Relaxed point defects in CdTeO4 (P2/c)

Each is one defect in a periodic cell, named by the atoms that it adds and removes. Nearby atoms may have rearranged, and its site needn't be the most stable one. Unless it was free, the lattice is the bulk crystal's, which may come from another functional.

One interstitial Te atom (Cd12O48Te13, charge +4), loosely relaxed in r2SCAN:
73
Lattice="5.4734 -5.8622 -5.1512 5.4734 5.8622 -5.1512 4.2165 0 10.3554" pbc="T T T"
O 9.456 -0.731 -8.204
Cd 10.538 -1.002 -6.361
Te 8.036 2.127 -6.398
O 9.384 1.105 -5.624
O 9.026 -2.37 -5.299
O 6.802 2.504 -4.86
O 6.926 -3.506 -4.78
O 11.757 -0.864 -4.529
O 6.527 5.232 -4.46
O 6.653 -0.8 -4.41
Cd 5.315 1.08 -3.866
Te 7.822 -2.064 -3.759
Te 7.622 3.959 -3.792
Cd 5.281 -4.752 -3.71
Cd 10.325 0.581 -3.713
O 3.862 -0.645 -3.166
O 8.972 -0.896 -2.918
O 8.721 2.403 -2.912
O 8.82 -3.573 -2.766
O 3.738 -3.368 -2.799
O 3.791 2.414 -2.776
O 6.68 3.535 -2.169
O 6.705 -2.457 -2.147
O 6.508 0.855 -1.986
O 6.587 -5.187 -1.887
O 11.546 0.886 -1.939
Cd 5.189 -0.85 -1.429
Te 7.707 -3.91 -1.225
Te 2.636 2.013 -1.206
Te 7.713 2.023 -1.246
Cd 10.288 -1.011 -1.139
O 3.854 0.804 -0.514
O 8.941 0.854 -0.549
O 3.332 -2.11 -0.305
O 8.805 -2.509 -0.212
O 8.661 3.588 -0.24
O 11.522 2.502 0.317
O 6.634 2.35 0.357
O 6.79 -3.667 0.479
O 6.416 -0.939 0.565
O 11.351 -0.757 0.718
Cd 4.959 -2.578 1.09
Cd 4.994 1.151 1.269
Te 7.768 -1.99 1.358
Te 12.527 -1.979 1.433
Cd 10.067 1.101 1.38
Te 7.501 3.843 1.381
O 3.585 -0.831 2.033
O 8.79 -0.674 2.066
O 8.626 5.119 2.078
O 8.41 2.376 2.411
O 8.577 -3.383 2.489
O 6.442 -2.291 2.866
O 6.271 3.42 2.914
O 11.258 3.531 2.857
O 11.36 -2.392 2.985
O 5.94 0.746 3.275
O 11.158 0.816 3.305
Te 7.277 -3.803 3.964
Cd 9.85 -0.993 4.006
Te 4.74 -0.749 4.026
Te 7.253 2.054 3.991
Cd 9.712 4.907 3.975
O 8.346 0.742 4.643
O 8.413 -5.019 4.718
O 3.556 0.668 4.671
O 8.165 -2.29 4.967
O 8.188 3.502 4.988
O 6.091 2.39 5.533
O 5.743 -0.683 5.742
Te 7.007 -1.961 6.515
Cd 4.566 1.138 6.695
O 5.711 0.744 8.472

One interstitial Te atom (Cd12O48Te13, charge +5, atomic moments summing to 0.9 μB), loosely relaxed in r2SCAN:
73
Lattice="5.4734 -5.8622 -5.1512 5.4734 5.8622 -5.1512 4.2165 0 10.3554" pbc="T T T"
O 9.285 -0.681 -8.363
Cd 10.477 -0.885 -6.5
Te 8.083 2.171 -6.404
O 9.304 0.951 -5.766
O 9.071 -2.361 -5.39
O 6.978 -3.444 -4.818
O 6.941 2.517 -4.835
O 6.728 -0.722 -4.56
O 11.609 -0.657 -4.571
Cd 5.352 -4.696 -3.864
Cd 5.405 1.046 -3.904
Te 7.845 3.98 -3.873
Te 7.888 -1.934 -3.839
Cd 10.301 1.074 -3.828
O 4.048 -0.736 -3.219
O 9.034 -0.697 -3.081
O 3.639 -3.482 -2.96
O 8.889 -3.343 -2.771
O 3.834 2.378 -2.814
O 8.829 2.454 -2.828
O 6.732 -2.377 -2.262
O 6.619 3.538 -2.333
O 6.518 -5.118 -2.053
O 6.577 0.748 -2.052
O 11.479 0.845 -1.943
Cd 10.237 -1.118 -1.367
Cd 5.142 -0.979 -1.351
Te 7.597 2.12 -1.418
Te 7.676 -3.902 -1.339
Te 2.613 2.032 -1.255
O 3.813 0.772 -0.644
O 13.717 0.763 -0.39
O 8.453 3.525 -0.375
O 3.571 -2.236 -0.26
O 8.748 0.85 -0.318
O 8.649 -2.452 -0.242
O 6.472 -3.524 0.246
O 11.449 2.579 0.198
O 6.525 1.98 0.357
O 11.244 -1.15 0.525
O 6.525 -0.748 0.588
O 1.23 -0.619 0.626
Te 7.51 -2.298 1.273
Te 12.583 -2.138 1.346
Te 7.673 0.697 1.261
Cd 11.348 0.768 1.326
Cd 4.544 1.056 1.328
Te 7.46 4.186 1.312
O 8.657 -0.818 1.929
O 3.638 -0.793 2.06
O 8.686 5.296 2.086
O 8.599 2.028 2.273
O 8.49 -3.526 2.366
O 6.343 -2.365 2.784
O 6.419 0.754 2.782
O 11.387 -2.381 2.893
O 11.368 3.635 2.899
O 6.495 3.427 3.005
O 11.026 0.947 3.391
Te 7.23 -3.82 3.917
Cd 4.706 -1.15 3.915
Cd 9.865 -1.032 3.937
Te 7.436 2.019 3.975
Cd 9.812 4.977 3.969
O 3.431 0.78 4.533
O 8.436 0.646 4.628
O 8.186 -2.346 4.856
O 8.375 3.415 4.972
O 6.237 2.21 5.448
O 5.893 -0.67 5.652
Te 7.029 -1.889 6.446
Cd 4.606 1.038 6.428
O 5.616 0.858 8.382

O in place of one Cd atom (Cd11O49Te12, charge +2), loosely relaxed in r2SCAN:
72
Lattice="5.4734 -5.8622 -5.1512 5.4734 5.8622 -5.1512 4.2165 0 10.3554" pbc="T T T"
O 9.444 -0.799 -8.329
Cd 10.528 -1.047 -6.496
Te 8.105 2.085 -6.462
O 9.283 0.854 -5.719
O 9.071 -2.364 -5.463
O 6.922 -3.367 -4.934
O 6.913 2.544 -4.831
O 11.747 -0.803 -4.663
O 6.712 -0.715 -4.565
O 6.582 5.144 -4.267
Te 7.887 -1.986 -3.927
Cd 10.473 0.966 -3.867
Cd 5.352 1.056 -3.869
Te 8.015 3.729 -3.735
O 6.419 -5.32 -3.613
O 4.008 -0.74 -3.175
O 9.07 -0.808 -3.148
O 8.851 -3.496 -2.893
O 3.759 2.367 -2.867
O 3.766 -3.43 -2.841
O 8.9 2.29 -2.796
O 6.65 -5.42 -2.254
O 6.729 -2.445 -2.318
O 6.786 3.435 -2.245
O 6.5 0.76 -1.985
O 11.575 0.781 -1.966
Te 7.786 -3.73 -1.297
Cd 5.141 -1.013 -1.324
Cd 10.24 -0.98 -1.276
Te 2.597 2.014 -1.298
Te 7.683 1.946 -1.214
O 8.856 0.73 -0.499
O 3.737 0.771 -0.539
O 8.663 -2.349 -0.26
O 8.631 3.448 -0.252
O 3.598 -2.334 -0.21
O 6.531 -3.532 0.174
O 6.516 2.358 0.307
O 11.548 2.409 0.328
O 6.269 -0.835 0.569
O 11.29 -0.793 0.644
Te 7.469 -2.008 1.328
Te 12.478 -2.027 1.32
Cd 4.966 0.995 1.28
Te 7.458 3.857 1.289
Cd 10.01 1.028 1.365
O 8.599 5.115 2
O 3.592 -0.786 2.069
O 8.624 -0.776 2.052
O 8.388 -3.486 2.294
O 8.403 2.395 2.309
O 6.271 -2.411 2.843
O 6.295 3.498 2.847
O 11.334 -2.397 2.885
O 11.342 3.576 2.976
O 6.056 0.797 3.183
O 11.105 0.847 3.273
Te 7.258 -3.832 3.929
Cd 4.782 -1.035 3.926
Cd 9.779 -1.02 3.926
Te 7.256 2.022 3.873
Cd 9.677 4.975 3.966
O 3.32 0.769 4.545
O 8.452 0.82 4.597
O 8.438 -5.019 4.675
O 8.145 -2.313 4.881
O 8.168 3.513 4.89
O 6.085 2.371 5.451
O 5.841 -0.775 5.807
Te 7.044 -1.998 6.512
Cd 4.512 1.014 6.472
O 5.619 0.777 8.378

O in place of one Cd atom (Cd11O49Te12, charge -2, atomic moments summing to 1.7 μB), loosely relaxed in r2SCAN:
72
Lattice="5.4734 -5.8622 -5.1512 5.4734 5.8622 -5.1512 4.2165 0 10.3554" pbc="T T T"
O 9.361 -0.888 -8.244
Cd 10.708 -0.875 -6.585
Te 8.1 1.999 -6.466
O 9.26 0.746 -5.771
O 9.082 -2.352 -5.51
O 6.986 -3.449 -4.901
O 6.991 2.314 -4.85
O 6.708 -0.775 -4.602
O 11.787 -0.779 -4.587
O 6.814 5.003 -4.546
O 5.173 -4.843 -4.18
Cd 10.407 1.024 -3.964
Te 7.903 -2.016 -3.926
Cd 5.364 0.979 -3.859
Te 7.966 3.805 -3.839
O 9.078 -0.782 -3.222
O 3.958 -0.722 -3.065
O 8.883 -3.468 -2.891
O 3.693 2.278 -2.908
O 3.749 -3.433 -2.824
O 8.842 2.337 -2.809
O 6.785 -2.345 -2.334
O 6.774 3.478 -2.257
O 6.575 -5.075 -2.021
O 6.477 0.808 -1.962
O 11.308 0.832 -2.018
Te 7.704 -3.849 -1.336
Cd 5.179 -1.075 -1.295
Cd 10.16 -0.996 -1.323
Te 2.622 1.992 -1.276
Te 7.661 2.016 -1.236
O 3.819 0.775 -0.579
O 8.823 0.794 -0.516
O 8.622 -2.321 -0.357
O 3.632 -2.447 -0.248
O 8.631 3.514 -0.224
O 14.268 0.496 0.078
O 6.534 -3.443 0.232
O 6.536 2.383 0.338
O 11.488 2.486 0.351
O 6.307 -0.769 0.569
O 11.327 -0.804 0.557
Te 7.517 -1.99 1.246
Te 12.453 -2.055 1.328
Cd 4.931 0.989 1.295
Cd 10.027 1.03 1.312
Te 7.474 3.884 1.333
O 3.703 -0.865 2.041
O 8.656 -0.737 1.996
O 8.448 -3.416 2.144
O 8.593 5.118 2.156
O 8.431 2.409 2.33
O 6.332 -2.371 2.838
O 11.295 -2.443 2.869
O 6.305 3.491 2.878
O 11.345 3.486 2.935
O 6.113 0.786 3.153
O 11.099 0.79 3.205
Te 7.146 -3.88 3.84
Cd 4.792 -0.999 3.942
Cd 9.75 -1.043 3.901
Te 7.266 2.023 3.883
Cd 9.901 4.74 3.969
O 8.449 0.813 4.606
O 3.468 0.85 4.569
O 8.176 3.489 4.902
O 8.171 -2.221 4.984
O 6.073 2.361 5.427
O 5.838 -0.733 5.851
Te 7.061 -1.979 6.502
Cd 4.512 1.024 6.51
O 5.592 0.785 8.425

O in place of one Cd atom (Cd11O49Te12, charge +1, atomic moments summing to 0.9 μB), loosely relaxed in r2SCAN:
72
Lattice="5.4734 -5.8622 -5.1512 5.4734 5.8622 -5.1512 4.2165 0 10.3554" pbc="T T T"
O 9.454 -0.804 -8.333
Cd 10.516 -1.053 -6.491
Te 8.098 2.082 -6.467
O 9.284 0.868 -5.722
O 9.072 -2.375 -5.457
O 6.924 -3.374 -4.942
O 6.895 2.56 -4.821
O 11.757 -0.812 -4.662
O 6.711 -0.716 -4.561
O 6.567 5.165 -4.25
Te 7.882 -1.992 -3.935
Cd 5.344 1.045 -3.872
Cd 10.477 0.953 -3.876
Te 8.021 3.716 -3.733
O 6.465 -5.313 -3.606
O 4.028 -0.761 -3.18
O 9.071 -0.825 -3.149
O 8.847 -3.51 -2.894
O 3.751 2.353 -2.869
O 3.755 -3.433 -2.845
O 8.897 2.283 -2.795
O 6.66 -5.418 -2.264
O 6.72 -2.46 -2.321
O 6.795 3.442 -2.238
O 6.491 0.773 -1.978
O 11.531 0.809 -1.965
Te 7.798 -3.713 -1.289
Cd 5.142 -1.012 -1.323
Cd 10.252 -0.966 -1.28
Te 2.599 2.009 -1.306
Te 7.681 1.946 -1.205
O 8.852 0.728 -0.501
O 3.738 0.768 -0.539
O 8.663 -2.33 -0.259
O 8.635 3.446 -0.255
O 3.587 -2.324 -0.212
O 6.535 -3.535 0.164
O 6.519 2.352 0.315
O 11.542 2.408 0.333
O 6.262 -0.848 0.573
O 11.291 -0.789 0.636
Te 7.469 -2.005 1.344
Te 12.49 -2.01 1.321
Cd 4.968 0.991 1.277
Te 7.462 3.859 1.291
Cd 10.016 1.019 1.362
O 8.621 5.102 1.992
O 3.592 -0.792 2.067
O 8.622 -0.771 2.051
O 8.38 -3.491 2.278
O 8.399 2.389 2.308
O 6.276 -2.405 2.854
O 11.338 -2.392 2.886
O 6.301 3.505 2.852
O 11.353 3.584 2.977
O 6.048 0.808 3.184
O 11.083 0.859 3.288
Te 7.257 -3.855 3.938
Cd 4.79 -1.032 3.932
Cd 9.774 -1.025 3.928
Te 7.254 2.025 3.879
Cd 9.667 4.996 3.972
O 3.32 0.77 4.535
O 8.438 0.813 4.599
O 8.441 -5.02 4.657
O 8.132 -2.308 4.869
O 8.177 3.508 4.888
O 6.084 2.379 5.452
O 5.853 -0.762 5.808
Te 7.046 -1.994 6.498
Cd 4.515 1.01 6.473
O 5.626 0.771 8.376

O in place of one Cd atom (Cd11O49Te12, charge -1, atomic moments summing to 0.9 μB), loosely relaxed in r2SCAN:
72
Lattice="5.4734 -5.8622 -5.1512 5.4734 5.8622 -5.1512 4.2165 0 10.3554" pbc="T T T"
O 9.4 -0.813 -8.338
Cd 10.704 -0.87 -6.62
Te 8.121 1.982 -6.444
O 9.284 0.743 -5.737
O 9.093 -2.349 -5.478
O 7.006 -3.471 -4.856
O 7.001 2.32 -4.852
O 6.722 -0.784 -4.559
O 11.796 -0.798 -4.59
O 6.783 5.021 -4.522
Te 7.925 -2.02 -3.888
Cd 5.38 1.02 -3.854
Cd 10.437 0.98 -3.898
Te 7.958 3.823 -3.844
O 4.029 -0.78 -3.152
O 9.102 -0.782 -3.172
O 3.727 2.316 -2.878
O 3.755 -3.47 -2.839
O 8.904 -3.461 -2.83
O 8.874 2.342 -2.819
O 6.829 -2.311 -2.263
O 6.794 3.478 -2.255
O 6.547 -5.031 -2.035
O 6.506 0.8 -1.971
O 11.549 0.811 -1.966
Te 7.696 -3.853 -1.301
Cd 5.173 -1.046 -1.3
Cd 10.187 -1.033 -1.294
Te 2.628 2.002 -1.259
Te 7.694 2.009 -1.251
O 3.833 0.774 -0.587
O 13.829 0.719 -0.499
O 8.882 0.787 -0.545
O 3.629 -2.428 -0.266
O 8.651 -2.375 -0.242
O 8.658 3.487 -0.224
O 6.537 -3.457 0.306
O 6.564 2.361 0.33
O 11.519 2.4 0.338
O 11.287 -0.833 0.586
O 6.329 -0.746 0.557
Te 7.478 -1.984 1.273
Te 12.48 -2.039 1.334
Cd 4.941 1.011 1.293
Cd 9.993 0.978 1.343
Te 7.488 3.861 1.329
O 3.699 -0.842 2.019
O 8.643 -0.797 2.063
O 8.655 5.065 2.119
O 8.425 2.369 2.335
O 8.364 -3.466 2.36
O 6.245 -2.316 2.847
O 11.316 -2.427 2.89
O 6.32 3.481 2.881
O 11.346 3.482 2.944
O 6.098 0.78 3.17
O 11.121 0.783 3.208
Te 7.126 -3.709 3.88
Cd 9.811 -1.03 3.937
Te 7.27 2.001 3.899
Cd 4.708 -0.938 3.956
Cd 9.859 4.788 4.022
O 3.427 0.838 4.646
O 8.455 0.785 4.619
O 8.128 -2.325 4.891
O 8.182 3.471 4.905
O 6.089 2.345 5.457
O 9.13 -4.729 5.672
O 5.87 -0.792 5.824
Te 7.051 -2.016 6.546
Cd 4.52 1.011 6.547
O 5.618 0.784 8.423

O in place of one Te atom (Cd12O49Te11, charge -2), loosely relaxed in r2SCAN:
72
Lattice="5.4734 -5.8622 -5.1512 5.4734 5.8622 -5.1512 4.2165 0 10.3554" pbc="T T T"
O 9.488 -0.751 -8.427
Cd 10.589 -1.019 -6.511
Te 8.082 1.987 -6.419
O 9.308 0.8 -5.707
O 9.142 -2.438 -5.639
O 6.695 -3.361 -5.24
O 6.933 2.368 -4.849
O 6.7 5.072 -4.555
O 11.679 -0.878 -4.526
O 7.033 -0.496 -4.541
Cd 5.553 -4.624 -3.861
O 7.899 -1.271 -3.88
Cd 10.51 1.071 -3.875
Te 7.889 3.855 -3.854
Cd 5.27 1.07 -3.832
O 4.099 -0.871 -3.18
O 8.764 -0.52 -3.199
O 3.761 2.386 -2.962
O 3.733 -3.536 -2.852
O 8.842 2.363 -2.864
O 9.085 -3.372 -2.476
O 6.743 3.466 -2.287
O 6.612 -2.48 -2.087
O 6.573 -5.14 -1.976
O 6.477 0.789 -2.007
O 11.507 0.719 -1.949
Cd 10.102 -1.291 -1.4
Te 7.703 -3.797 -1.287
Te 7.697 1.982 -1.293
Te 2.603 2.074 -1.277
Cd 5.202 -1.029 -1.205
O 3.743 0.748 -0.579
O 8.88 0.725 -0.63
O 13.878 0.769 -0.464
O 3.557 -2.389 -0.272
O 8.638 3.468 -0.297
O 8.635 -2.354 -0.082
O 6.57 2.318 0.29
O 6.554 -3.482 0.411
O 11.344 -0.841 0.439
O 11.535 2.325 0.374
O 6.288 -0.755 0.716
Te 12.549 -2.007 1.237
Cd 10 0.812 1.319
Cd 4.765 1.207 1.32
Te 7.489 3.822 1.281
Te 7.447 -2.009 1.408
O 3.61 -0.799 2.002
O 8.659 5.038 2.008
O 8.654 -0.84 2.199
O 8.461 2.316 2.271
O 8.381 -3.511 2.43
O 11.351 -2.361 2.716
O 6.379 3.438 2.849
O 11.357 3.474 2.943
O 6.259 -2.415 2.967
O 6.126 0.757 3.119
O 11.119 0.731 3.268
Te 7.199 -3.912 3.946
Cd 4.709 -0.905 3.907
Te 7.329 1.944 3.851
Cd 9.809 4.962 3.901
Cd 9.894 -1.283 4.039
O 8.5 0.717 4.596
O 3.279 0.758 4.746
O 8.264 3.446 4.83
O 8.143 -2.412 4.948
O 6.152 2.346 5.37
O 5.863 -0.813 5.794
Te 7.032 -2.033 6.516
Cd 4.525 1.107 6.478
O 5.773 0.759 8.21

O in place of one Te atom (Cd12O49Te11, charge -4), loosely relaxed in r2SCAN:
72
Lattice="5.4734 -5.8622 -5.1512 5.4734 5.8622 -5.1512 4.2165 0 10.3554" pbc="T T T"
O 9.476 -0.797 -8.422
Cd 10.545 -1.057 -6.486
Te 8.088 1.992 -6.416
O 9.379 0.842 -5.789
O 9.32 -2.654 -5.654
O 6.74 -3.401 -5.258
O 6.934 2.421 -4.857
O 7.063 -0.337 -4.639
O 11.688 -0.87 -4.521
O 6.691 5.105 -4.528
O 7.914 -1.159 -3.867
Cd 5.355 0.994 -3.859
Cd 5.605 -4.546 -3.777
Cd 10.437 0.997 -3.839
Te 7.896 3.891 -3.849
O 4.105 -0.871 -3.179
O 8.728 -0.334 -3.062
O 3.744 2.297 -3.039
O 3.712 -3.533 -2.868
O 8.858 2.423 -2.839
O 9.052 -3.396 -2.444
O 6.751 3.482 -2.289
O 6.645 -5.269 -1.97
O 6.469 -2.656 -2.048
O 11.533 0.726 -1.918
O 6.411 0.843 -1.909
Cd 10.015 -1.282 -1.476
Te 7.669 -3.846 -1.262
Te 2.651 2.013 -1.287
Te 7.702 1.994 -1.282
Cd 5.245 -1.058 -1.214
O 3.677 0.593 -0.577
O 8.893 0.775 -0.577
O 13.898 0.78 -0.387
O 3.566 -2.381 -0.257
O 8.644 3.509 -0.3
O 8.619 -2.38 -0.084
O 6.605 2.329 0.321
O 11.322 -0.889 0.42
O 11.528 2.339 0.387
O 6.576 -3.566 0.491
O 6.314 -0.796 0.723
Te 12.542 -2.047 1.224
Cd 4.716 1.309 1.233
Cd 10.005 0.779 1.326
Te 7.501 3.845 1.291
Te 7.465 -2.045 1.429
O 3.629 -0.759 1.982
O 8.666 5.06 2.046
O 8.686 -0.886 2.233
O 8.479 2.338 2.268
O 8.41 -3.531 2.469
O 11.387 -2.385 2.736
O 6.377 3.462 2.85
O 6.285 -2.411 2.989
O 6.111 0.779 3.044
O 11.363 3.509 2.957
O 11.114 0.774 3.231
Te 7.315 1.945 3.822
Cd 4.72 -0.873 3.871
Cd 9.815 4.991 3.939
Te 7.222 -3.916 3.987
Cd 9.992 -1.283 4.128
O 8.476 0.725 4.574
O 3.282 0.731 4.773
O 8.25 3.451 4.816
O 8.158 -2.398 4.957
O 6.127 2.328 5.339
O 5.869 -0.801 5.762
Te 7.033 -2.017 6.517
Cd 4.53 1.104 6.48
O 5.785 0.726 8.184

O in place of one Te atom (Cd12O49Te11, charge -1, atomic moments summing to 0.9 μB), loosely relaxed in r2SCAN:
72
Lattice="5.4734 -5.8622 -5.1512 5.4734 5.8622 -5.1512 4.2165 0 10.3554" pbc="T T T"
O 9.491 -0.771 -8.394
Cd 10.58 -1.017 -6.483
Te 8.1 1.997 -6.427
O 9.318 0.807 -5.713
O 9.12 -2.498 -5.586
O 6.776 -3.382 -5.194
O 6.942 2.393 -4.863
O 7.034 -0.454 -4.557
O 11.658 -0.868 -4.524
Cd 5.534 -4.69 -3.872
O 7.895 -1.217 -3.868
Cd 5.294 1.087 -3.852
Cd 10.483 1.082 -3.858
Te 7.89 3.867 -3.855
O 4.126 -0.867 -3.188
O 8.755 -0.469 -3.164
O 3.771 -3.53 -2.856
O 3.757 2.374 -2.929
O 8.839 2.39 -2.851
O 8.997 -3.391 -2.518
O 6.73 3.48 -2.291
O 6.655 -2.519 -2.133
O 6.546 -5.137 -1.954
O 11.524 0.73 -1.952
O 6.465 0.802 -2.001
Cd 10.101 -1.207 -1.377
Te 2.596 2.012 -1.315
Te 7.682 1.996 -1.288
Te 7.706 -3.858 -1.238
Cd 5.204 -1.017 -1.232
O 3.765 0.739 -0.6
O 8.871 0.751 -0.61
O 13.912 0.765 -0.483
O 3.574 -2.378 -0.27
O 8.615 3.475 -0.281
O 8.632 -2.378 -0.12
O 6.538 2.328 0.294
O 6.554 -3.495 0.376
O 11.569 2.332 0.356
O 11.336 -0.822 0.475
O 1.236 -0.775 0.581
O 6.289 -0.776 0.682
Te 12.531 -2.003 1.254
Cd 9.999 0.878 1.322
Cd 4.781 1.159 1.315
Te 7.459 3.824 1.293
Te 7.468 -2.004 1.394
O 3.599 -0.778 2.014
O 8.635 5.04 2.015
O 8.662 -0.823 2.169
O 8.427 2.33 2.288
O 8.397 -3.515 2.395
O 11.357 -2.38 2.759
O 6.284 -2.419 2.939
O 6.337 3.447 2.864
O 11.382 3.478 2.924
O 6.085 0.763 3.129
O 11.126 0.754 3.253
Te 7.232 -3.911 3.933
Cd 4.733 -0.976 3.9
Te 7.291 1.95 3.864
Cd 9.792 4.892 3.899
Cd 9.899 -1.208 4.025
O 8.473 0.73 4.598
O 3.321 0.72 4.718
O 8.183 -2.411 4.929
O 8.239 3.444 4.856
O 6.129 2.349 5.402
O 5.89 -0.818 5.781
Te 7.065 -2.036 6.503
Cd 4.528 1.054 6.477
O 5.74 0.716 8.23

O in place of one Te atom (Cd12O49Te11, charge -3, atomic moments summing to 0.9 μB), loosely relaxed in r2SCAN:
72
Lattice="5.4734 -5.8622 -5.1512 5.4734 5.8622 -5.1512 4.2165 0 10.3554" pbc="T T T"
O 9.484 -0.785 -8.426
Cd 10.563 -1.045 -6.499
Te 8.09 1.994 -6.415
O 9.346 0.822 -5.742
O 9.283 -2.596 -5.639
O 6.732 -3.367 -5.248
O 6.941 2.388 -4.847
O 7.042 -0.434 -4.584
O 11.685 -0.876 -4.52
O 6.69 5.085 -4.534
O 7.902 -1.219 -3.855
Cd 5.314 1.033 -3.851
Cd 5.6 -4.557 -3.802
Cd 10.478 1.033 -3.848
Te 7.896 3.879 -3.85
O 4.107 -0.876 -3.178
O 8.745 -0.428 -3.111
O 3.743 2.321 -3.019
O 3.718 -3.537 -2.86
O 8.851 2.388 -2.852
O 9.061 -3.368 -2.452
O 6.756 3.474 -2.286
O 6.506 -2.603 -2.065
O 6.632 -5.233 -1.975
O 6.444 0.823 -1.956
O 11.529 0.721 -1.926
Cd 10.063 -1.299 -1.427
Te 7.678 -3.825 -1.269
Te 2.641 2.039 -1.28
Te 7.701 1.994 -1.283
Cd 5.231 -1.047 -1.202
O 3.69 0.633 -0.573
O 8.892 0.753 -0.609
O 13.89 0.782 -0.406
O 3.562 -2.387 -0.262
O 8.644 3.498 -0.297
O 8.623 -2.368 -0.082
O 6.599 2.324 0.312
O 11.332 -0.868 0.434
O 11.531 2.33 0.387
O 6.577 -3.542 0.47
O 6.308 -0.784 0.724
Te 12.548 -2.035 1.229
Cd 10.005 0.794 1.327
Cd 4.721 1.301 1.255
Te 7.501 3.836 1.287
Te 7.46 -2.034 1.425
O 3.631 -0.779 1.986
O 8.668 5.05 2.028
O 8.676 -0.868 2.22
O 8.478 2.328 2.269
O 8.402 -3.52 2.465
O 11.384 -2.37 2.734
O 6.385 3.457 2.846
O 6.277 -2.415 2.987
O 11.364 3.499 2.953
O 6.12 0.779 3.063
O 11.116 0.755 3.265
Te 7.322 1.947 3.829
Cd 4.721 -0.872 3.883
Cd 9.814 4.992 3.926
Te 7.214 -3.913 3.979
Cd 9.946 -1.298 4.08
O 8.481 0.719 4.583
O 3.287 0.748 4.76
O 8.259 3.447 4.819
O 8.15 -2.402 4.96
O 6.134 2.34 5.342
O 5.867 -0.81 5.78
Te 7.034 -2.025 6.52
Cd 4.531 1.108 6.48
O 5.776 0.748 8.198

O in place of one Te atom (Cd12O49Te11, charge +1, atomic moments summing to 2.6 μB), loosely relaxed in r2SCAN:
72
Lattice="5.4734 -5.8622 -5.1512 5.4734 5.8622 -5.1512 4.2165 0 10.3554" pbc="T T T"
O 9.512 -0.797 -8.342
Cd 10.558 -1.075 -6.421
Te 8.096 2.005 -6.422
O 9.272 0.771 -5.679
O 9.179 -2.609 -5.503
O 6.826 -3.541 -5.134
O 6.94 2.397 -4.861
O 7.045 -0.524 -4.55
O 11.653 -0.84 -4.513
O 7.891 -1.258 -3.857
Cd 5.312 1.109 -3.864
Te 7.89 3.873 -3.854
Cd 5.427 -4.809 -3.84
Cd 10.467 1.111 -3.848
O 4.13 -0.842 -3.198
O 8.742 -0.529 -3.165
O 3.747 2.365 -2.964
O 3.772 -3.531 -2.847
O 8.841 2.396 -2.85
O 8.954 -3.541 -2.579
O 6.723 3.474 -2.293
O 6.604 -2.614 -2.214
O 6.507 0.771 -2.033
O 11.547 0.759 -1.961
O 6.468 -5.137 -1.904
Te 2.673 2.022 -1.35
Cd 5.225 -1.077 -1.291
Cd 10.187 -1.102 -1.289
Te 7.684 2.004 -1.291
Te 7.635 -3.842 -1.21
O 3.837 0.726 -0.654
O 8.885 0.762 -0.62
O 3.583 -2.387 -0.266
O 8.611 3.483 -0.274
O 8.592 -2.346 -0.217
O 6.536 2.332 0.287
O 11.595 2.364 0.333
O 6.561 -3.497 0.404
O 1.245 -0.768 0.565
O 6.27 -0.797 0.631
O 11.344 -0.759 0.565
Te 12.522 -1.981 1.273
Cd 10 0.993 1.322
Cd 4.881 1.051 1.279
Te 7.449 3.836 1.296
Te 7.477 -1.981 1.371
O 3.59 -0.768 2.028
O 8.628 5.065 2.005
O 8.657 -0.759 2.078
O 8.403 2.364 2.312
O 8.44 -3.471 2.367
O 6.317 -2.394 2.924
O 11.405 -2.346 2.86
O 6.301 3.465 2.867
O 11.387 3.484 2.918
O 6.06 0.776 3.158
O 11.109 0.764 3.264
Te 7.266 -3.882 3.913
Cd 9.811 -1.103 3.933
Cd 4.747 -1.02 3.9
Te 7.258 1.98 3.883
Cd 9.778 4.843 3.897
O 8.463 -5.087 4.637
O 3.338 0.765 4.649
O 8.449 0.757 4.605
O 8.223 -2.397 4.928
O 8.207 3.468 4.871
O 6.084 2.391 5.428
O 5.899 -0.796 5.791
Te 7.077 -2.027 6.5
Cd 4.526 1.021 6.473
O 5.711 0.766 8.299

Cd in place of one O atom (Cd13O47Te12, charge +2), loosely relaxed in r2SCAN:
72
Lattice="5.4734 -5.8622 -5.1512 5.4734 5.8622 -5.1512 4.2165 0 10.3554" pbc="T T T"
O 9.491 -0.788 -8.377
Te 8.153 1.994 -6.494
Cd 10.232 -1.134 -6.408
O 9.482 0.885 -5.815
O 9.009 -2.474 -5.358
O 6.962 2.337 -4.925
O 6.906 -3.486 -4.797
O 11.761 -0.833 -4.674
O 6.773 -0.699 -4.682
O 6.667 5.062 -4.539
Cd 5.307 -4.859 -3.952
Te 7.866 -1.916 -3.85
Cd 5.335 1.006 -3.868
Te 7.867 3.788 -3.928
Cd 10.445 1.085 -3.838
O 4.052 -0.793 -3.154
O 9.1 -0.69 -3.219
O 3.848 -3.489 -2.888
O 8.795 2.372 -2.875
O 8.865 -3.298 -2.819
O 3.767 2.377 -2.806
O 6.699 -2.192 -2.321
O 6.677 3.485 -2.305
O 6.495 0.791 -2.006
O 11.561 0.797 -1.993
Cd 7.464 5.415 -1.375
Cd 10.213 -0.977 -1.312
Te 7.681 1.985 -1.28
Te 7.675 -3.645 -1.248
Cd 5.128 -0.935 -1.233
Te 2.565 1.973 -1.247
O 8.905 0.832 -0.561
O 3.737 0.755 -0.509
O 3.583 -2.367 -0.28
O 8.573 -2.229 -0.256
O 8.594 3.561 -0.318
O 6.554 2.351 0.311
O 11.61 2.376 0.32
O 6.5 -3.355 0.377
O 11.312 -0.84 0.609
O 6.211 -0.699 0.675
Te 12.499 -2.046 1.326
Cd 10.047 1.002 1.324
Cd 4.878 1.114 1.338
Te 7.467 3.802 1.341
Te 7.425 -1.909 1.36
O 8.606 5.088 1.99
O 3.466 -0.797 2.112
O 8.622 -0.701 2.052
O 8.409 -3.411 2.326
O 8.449 2.386 2.336
O 6.3 -2.364 2.917
O 11.364 -2.388 2.931
O 6.314 3.483 2.875
O 11.422 3.459 2.899
O 6.111 0.81 3.137
O 11.245 0.728 3.162
Te 7.27 -3.85 3.881
Cd 4.946 -0.962 3.913
Cd 9.778 -1.025 3.882
Te 7.284 1.995 3.91
Cd 9.774 4.795 3.868
O 8.443 -5.102 4.541
O 8.462 0.772 4.605
O 3.533 0.963 4.593
O 8.225 -2.379 4.899
O 8.208 3.467 4.916
O 6.125 2.337 5.477
O 5.877 -0.777 5.845
Te 7.095 -2.004 6.472
Cd 4.514 1.049 6.534
O 5.61 0.756 8.393
